Relaxed crystal structures

Sc4BS3 (Cmmm), relaxed in r2SCAN:
{"group": "Cmmm", "cell": {"a": 7.37, "b": 10.319, "c": 3.62}, "sites": [["Sc", "4g", 0.2753, 0, 0], ["Sc", "4j", 0, 0.2685, 0.5], ["B", "2c", 0.5, 0, 0.5], ["S", "2d", 0, 0, 0.5], ["S", "4e", 0.25, 0.25, 0]]}

La4ZnTe3 (Cmmm), relaxed in r2SCAN:
{"group": "Cmmm", "cell": {"a": 9.329, "b": 12.928, "c": 4.457}, "sites": [["La", "4g", 0.263, 0, 0], ["La", "4j", 0, 0.2568, 0.5], ["Zn", "2c", 0.5, 0, 0.5], ["Te", "2d", 0, 0, 0.5], ["Te", "4e", 0.25, 0.25, 0]]}

La4SnTe3 (Cmmm), relaxed in r2SCAN:
{"group": "Cmmm", "cell": {"a": 9.236, "b": 13.08, "c": 4.623}, "sites": [["La", "4g", 0.2584, 0, 0], ["La", "4j", 0, 0.2549, 0.5], ["Sn", "2c", 0.5, 0, 0.5], ["Te", "2d", 0, 0, 0.5], ["Te", "4e", 0.25, 0.25, 0]]}

La4GeTe3 (Cmmm), relaxed in PBEsol:
{"group": "Cmmm", "cell": {"a": 9.038, "b": 12.697, "c": 4.466}, "sites": [["La", "4g", 0.2685, 0, 0], ["La", "4j", 0, 0.2607, 0.5], ["Ge", "2c", 0.5, 0, 0.5], ["Te", "2d", 0, 0, 0.5], ["Te", "4e", 0.25, 0.25, 0]]}
